Relaxed point defects in ThNiSbN (P4/nmm)

Each is one defect in a periodic cell, named by the atoms that it adds and removes. Nearby atoms may have rearranged, and its site needn't be the most stable one. Unless it was free, the lattice is the bulk crystal's, which may come from another functional.

One N vacancy (N11Ni12Sb12Th12), relaxed in r2SCAN:
47
Lattice="-4.2153 8.4307 0 0 -4.2153 -8.582 -8.4307 -8.4307 0" pbc="T T T"
Ni -11.53 -5.378 -8.572
Ni -7.481 -5.333 -8.549
Ni -3.188 -5.11 -8.548
Ni -5.172 -3.257 -8.487
Ni -1.102 -3.146 -8.531
Ni -9.541 -7.162 -8.431
Sb -9.424 -9.407 -7.373
Sb -5.366 -1.045 -7.364
Sb -5.314 -5.432 -7.331
Sb -5.265 3.115 -7.317
Sb -9.5 -5.036 -7.144
Sb -9.491 -1.185 -7.076
Th -11.761 -3.153 -5.456
Th -7.203 -3.157 -5.453
Th -7.371 -7.38 -5.408
Th -3.169 -3.171 -5.413
Th -3.189 1.047 -5.424
Th -7.358 1.057 -5.391
N -9.486 -7.382 -4.332
N -7.395 -5.246 -4.288
N -5.254 -3.165 -4.273
N -1.075 -3.158 -4.295
N -11.581 -1.079 -4.287
N -7.387 -1.085 -4.26
N -3.168 -1.055 -4.315
N -5.272 1.049 -4.288
N -9.479 1.059 -4.264
N -7.38 3.162 -4.27
N -3.144 3.19 -4.32
Th -9.485 -5.417 -3.17
Th -5.261 -5.268 -3.153
Th -1.076 -1.053 -3.182
Th -5.254 -1.042 -3.161
Th -5.275 3.156 -3.176
Th -9.471 -0.915 -3.134
Sb -11.413 -3.166 -1.488
Sb -7.446 -7.445 -1.275
Sb -7.512 -3.2 -1.328
Sb -3.153 1.156 -1.326
Sb -3.113 -3.083 -1.18
Sb -7.276 1.023 -1.241
Ni -9.479 1.143 -0.131
Ni -5.049 5.251 -0.108
Ni -7.231 -5.318 -0.019
Ni -5.338 -3.394 -0.032
Ni -7.562 3.176 -0.018
Ni -3.176 3.273 -0.004
